Relaxed structures: Pnma ThS2(100) on F-43m InP(100)

2 cells of ThS2(100) on 4 of InP(100), with [001] along [01-1]; the film is strained by −2.9% and −3.5% in the plane and +3.1% along its normal. The learned potential PET-MAD placed the film on the substrate, for up to three pairs of terminations. DFT then relaxed up to 6 Å on each side of the interface, with the rest of the substrate held and the rest of the film rigid, and the same atoms of each slab alone.

The interface (32 In, 32 P, 56 S and 28 Th atoms), relaxed in r2SCAN+rVV10:
148
Lattice="0 8.3241 0 -8.3241 0 0 0 0 64" pbc="T T F"
P -4.158 2.026 6.804
P -8.32 6.188 6.804
In -5.768 2.087 8.627
In -2.56 2.091 8.637
In -1.606 6.25 8.627
In -6.722 6.253 8.637
P -6.248 0.008 10.038
P -2.081 0.005 10.035
P -6.243 4.167 10.035
P -2.086 4.17 10.038
In -0.003 0.025 11.534
In -0.002 4.137 11.529
In -4.165 4.187 11.534
In -4.164 8.3 11.529
P -4.162 2.081 12.998
P 0 2.081 12.998
P -4.162 6.243 12.998
P 0 6.243 12.998
In -6.243 2.081 14.469
In -2.081 2.081 14.469
In -6.243 6.243 14.469
In -2.081 6.243 14.469
P -6.243 0 15.941
P -2.081 0 15.941
P -6.243 4.162 15.941
P -2.081 4.162 15.941
In -4.162 0 17.412
In 0 0 17.412
In -4.162 4.162 17.412
In 0 4.162 17.412
P -4.162 2.081 18.884
P 0 2.081 18.884
P -4.162 6.243 18.884
P 0 6.243 18.884
In -6.243 2.081 20.355
In -2.081 2.081 20.355
In -6.243 6.243 20.355
In -2.081 6.243 20.355
P -6.243 0 21.827
P -2.081 0 21.827
P -6.243 4.162 21.827
P -2.081 4.162 21.827
In -4.162 0 23.298
In 0 0 23.298
In -4.162 4.162 23.298
In 0 4.162 23.298
P -4.162 2.081 24.77
P 0 2.081 24.77
P -4.162 6.243 24.77
P 0 6.243 24.77
In -6.281 2.139 26.241
In -6.228 6.245 26.18
In -2.042 2.092 26.303
In -2.087 6.233 26.28
P -6.404 8.291 27.582
P -6.215 4.258 27.703
P -2.02 4.2 27.837
P -2.167 8.292 27.791
In -4.389 0.622 28.939
In -4.186 3.428 29.017
In -0.059 8.207 29.229
In -8.215 3.991 29.269
P -7.544 1.855 30.438
S -8.02 6.137 30.84
S -3.56 6.602 31.206
P -4.728 0.143 31.349
S -1.754 3.611 31.996
S -5.535 3.77 31.958
Th -5.708 6.349 33.01
Th -7.775 2.412 33.1
Th -1.576 6.162 33.152
Th -3.685 2.268 33.302
S -7.88 8.072 33.625
S -3.515 7.986 34.037
S -7.777 4.748 34.647
S -3.62 4.703 34.776
S -5.75 1.934 35.264
S -1.498 1.941 35.282
S -5.728 6.943 35.881
S -1.476 6.901 35.971
Th -7.777 0.207 36.752
Th -3.593 0.154 36.85
Th -1.528 4.348 36.909
Th -5.692 4.386 36.897
S -7.771 2.765 37.704
S -3.609 2.765 37.704
S -7.772 6.105 38.456
S -3.61 6.105 38.456
S -5.69 0.525 38.959
S -1.528 0.525 38.959
S -5.689 3.865 39.715
S -1.527 3.865 39.715
Th -7.77 2.276 40.559
Th -3.608 2.276 40.559
Th -5.69 6.439 40.604
Th -1.528 6.439 40.604
S -7.77 8.028 41.449
S -3.608 8.028 41.449
S -7.771 4.689 42.202
S -3.609 4.689 42.202
S -5.69 1.944 42.705
S -1.528 1.944 42.705
S -5.691 6.928 43.458
S -1.529 6.928 43.458
Th -7.772 0.191 44.304
Th -3.61 0.191 44.304
Th -5.691 4.354 44.35
Th -1.529 4.354 44.35
S -7.771 2.765 45.196
S -3.609 2.765 45.196
S -7.772 6.105 45.947
S -3.61 6.105 45.947
S -5.69 0.525 46.451
S -1.528 0.525 46.451
S -5.689 3.865 47.206
S -1.527 3.865 47.206
Th -7.77 2.276 48.05
Th -3.608 2.276 48.05
Th -5.69 6.439 48.096
Th -1.528 6.439 48.096
S -7.77 8.028 48.94
S -3.608 8.028 48.94
S -7.771 4.689 49.694
S -3.609 4.689 49.694
S -5.69 1.944 50.197
S -1.528 1.944 50.197
S -5.691 6.928 50.95
S -1.529 6.928 50.95
Th -7.773 0.239 51.704
Th -3.611 0.239 51.704
Th -5.689 4.359 51.88
Th -1.527 4.359 51.88
S -7.77 2.784 52.769
S -3.608 2.784 52.769
S -7.773 6.072 53.282
S -3.611 6.072 53.282
S -5.69 0.566 53.833
S -1.528 0.566 53.833
S -5.688 3.911 55.03
S -1.526 3.911 55.03
Th -5.69 6.587 55.328
Th -1.528 6.587 55.328
Th -7.77 1.929 55.622
Th -3.608 1.929 55.622
S -7.771 7.195 56.843
S -3.609 7.195 56.843
S -5.689 1.506 57.258
S -1.527 1.506 57.258

The strained slab of Pnma ThS2(100) alone (56 S and 28 Th atoms), relaxed in r2SCAN+rVV10:
84
Lattice="0 8.3241 0 -8.3241 0 0 0 0 40.32" pbc="T T F"
S -7.78 6.04 7.096
S -3.618 6.04 7.096
S -5.699 3.258 7.722
S -1.537 3.258 7.722
Th -5.699 6.138 8.766
Th -1.537 6.138 8.766
Th -7.78 2.38 9.156
Th -3.618 2.38 9.156
S -7.78 8.07 9.547
S -3.618 8.07 9.547
S -7.78 4.724 10.581
S -3.618 4.724 10.581
S -5.699 1.939 11.175
S -1.537 1.939 11.175
S -5.699 6.944 11.696
S -1.537 6.944 11.696
Th -7.78 0.186 12.604
Th -3.618 0.186 12.604
Th -5.699 4.401 12.742
Th -1.537 4.401 12.742
S -7.78 2.789 13.535
S -3.618 2.789 13.535
S -7.78 6.128 14.287
S -3.618 6.128 14.287
S -5.699 0.549 14.79
S -1.537 0.549 14.79
S -5.698 3.889 15.546
S -1.536 3.889 15.546
Th -7.779 2.299 16.39
Th -3.617 2.299 16.39
Th -5.698 6.462 16.435
Th -1.536 6.462 16.435
S -7.779 8.051 17.279
S -3.617 8.051 17.279
S -7.78 4.713 18.033
S -3.618 4.713 18.033
S -5.699 1.968 18.536
S -1.537 1.968 18.536
S -5.699 6.951 19.289
S -1.537 6.951 19.289
Th -7.781 0.214 20.135
Th -3.619 0.214 20.135
Th -5.699 4.377 20.181
Th -1.537 4.377 20.181
S -7.78 2.789 21.027
S -3.618 2.789 21.027
S -7.78 6.128 21.778
S -3.618 6.128 21.778
S -5.699 0.549 22.282
S -1.537 0.549 22.282
S -5.698 3.889 23.037
S -1.536 3.889 23.037
Th -7.779 2.299 23.881
Th -3.617 2.299 23.881
Th -5.698 6.462 23.927
Th -1.536 6.462 23.927
S -7.779 8.051 24.771
S -3.617 8.051 24.771
S -7.78 4.713 25.525
S -3.618 4.713 25.525
S -5.699 1.968 26.028
S -1.537 1.968 26.028
S -5.699 6.951 26.781
S -1.537 6.951 26.781
Th -7.782 0.263 27.535
Th -3.62 0.263 27.535
Th -5.698 4.382 27.711
Th -1.536 4.382 27.711
S -7.778 2.807 28.599
S -3.616 2.807 28.599
S -7.781 6.096 29.113
S -3.619 6.096 29.113
S -5.699 0.589 29.664
S -1.537 0.589 29.664
S -5.697 3.934 30.861
S -1.535 3.934 30.861
Th -5.699 6.61 31.159
Th -1.537 6.61 31.159
Th -7.779 1.952 31.453
Th -3.617 1.952 31.453
S -7.78 7.219 32.674
S -3.618 7.219 32.674
S -5.697 1.53 33.089
S -1.535 1.53 33.089

The interface (32 In, 32 P, 56 S and 28 Th atoms), relaxed in r2SCAN+rVV10:
148
Lattice="0 8.3241 0 -8.3241 0 0 0 0 64" pbc="T T F"
In -0.001 0.005 7.24
In -4.163 4.167 7.24
P -4.161 1.784 7.446
P 0.001 2.387 7.448
P -8.323 5.946 7.446
P -4.161 6.549 7.448
In -6.242 2.08 9.001
In -2.084 2.08 9.002
In -6.246 6.242 9.002
In -2.08 6.242 9.001
P -6.236 4.16 10.489
P -2.088 4.161 10.489
P -6.25 8.323 10.489
P -2.074 8.322 10.489
In -4.162 0 11.953
In 0 0 11.953
In -4.162 4.162 11.953
In 0 4.162 11.953
P -4.162 2.081 13.424
P 0 2.081 13.424
P -4.162 6.243 13.424
P 0 6.243 13.424
In -6.243 2.081 14.896
In -2.081 2.081 14.896
In -6.243 6.243 14.896
In -2.081 6.243 14.896
P -6.243 0 16.367
P -2.081 0 16.367
P -6.243 4.162 16.367
P -2.081 4.162 16.367
In -4.162 0 17.838
In 0 0 17.838
In -4.162 4.162 17.838
In 0 4.162 17.838
P -4.162 2.081 19.31
P 0 2.081 19.31
P -4.162 6.243 19.31
P 0 6.243 19.31
In -6.243 2.081 20.782
In -2.081 2.081 20.782
In -6.243 6.243 20.782
In -2.081 6.243 20.782
P -6.243 0 22.253
P -2.081 0 22.253
P -6.243 4.162 22.253
P -2.081 4.162 22.253
In -4.162 0 23.724
In 0 0 23.724
In -4.162 4.162 23.724
In 0 4.162 23.724
P -4.164 2.085 25.194
P -0.002 2.098 25.191
P -4.165 6.246 25.188
P -0.002 6.228 25.184
In -6.246 2.104 26.691
In -2.083 2.103 26.69
In -6.248 6.229 26.684
In -2.082 6.23 26.683
P -6.548 8.318 28.157
P -1.782 8.318 28.158
P -5.946 4.19 28.269
P -2.386 4.191 28.267
In -4.165 0.183 28.673
In -0.004 3.969 28.723
S -4.178 1.937 30.724
S -0.016 1.997 30.701
S -6.267 7.56 31.489
S -2.093 7.56 31.489
Th -6.267 2.042 32.465
Th -2.091 2.043 32.465
Th -4.18 6.596 32.881
Th -0.018 6.598 32.888
S -4.18 3.944 33.16
S -0.017 3.959 33.204
S -0.018 0.647 34.244
S -4.18 0.638 34.259
S -6.256 6.149 34.87
S -2.104 6.149 34.87
S -6.259 2.849 35.366
S -2.101 2.849 35.366
Th -4.18 4.405 36.316
Th -0.018 4.405 36.316
Th -6.258 0.31 36.437
Th -2.102 0.31 36.437
S -4.18 7.008 37.217
S -0.018 7.008 37.217
S -4.181 2.023 37.969
S -0.019 2.023 37.969
S -6.261 4.768 38.472
S -2.099 4.768 38.472
S -6.26 8.108 39.227
S -2.098 8.108 39.227
Th -6.261 2.357 40.117
Th -2.099 2.357 40.117
Th -4.18 6.518 40.072
Th -0.018 6.518 40.072
S -4.18 3.946 40.961
S -0.018 3.946 40.961
S -4.18 0.608 41.715
S -0.018 0.608 41.715
S -6.261 6.187 42.218
S -2.099 6.187 42.218
S -6.262 2.846 42.971
S -2.1 2.846 42.971
Th -4.181 4.434 43.817
Th -0.019 4.434 43.817
Th -6.262 0.272 43.863
Th -2.1 0.272 43.863
S -4.18 7.008 44.709
S -0.018 7.008 44.709
S -4.181 2.023 45.46
S -0.019 2.023 45.46
S -6.261 4.768 45.964
S -2.099 4.768 45.964
S -6.26 8.108 46.719
S -2.098 8.108 46.719
Th -6.261 2.357 47.608
Th -2.099 2.357 47.608
Th -4.18 6.518 47.563
Th -0.018 6.518 47.563
S -4.18 3.946 48.453
S -0.018 3.946 48.453
S -4.18 0.608 49.207
S -0.018 0.608 49.207
S -6.261 6.187 49.71
S -2.099 6.187 49.71
S -6.262 2.846 50.463
S -2.1 2.846 50.463
Th -4.182 4.482 51.217
Th -0.02 4.482 51.217
Th -6.26 0.277 51.393
Th -2.098 0.277 51.393
S -4.179 7.026 52.282
S -0.017 7.026 52.282
S -4.182 1.99 52.794
S -0.02 1.99 52.794
S -6.261 4.808 53.346
S -2.099 4.808 53.346
S -6.259 8.153 54.543
S -2.097 8.153 54.543
Th -6.261 2.505 54.841
Th -2.099 2.505 54.841
Th -4.179 6.171 55.135
Th -0.017 6.171 55.135
S -4.18 3.114 56.356
S -0.018 3.114 56.356
S -6.26 5.749 56.771
S -2.098 5.749 56.771
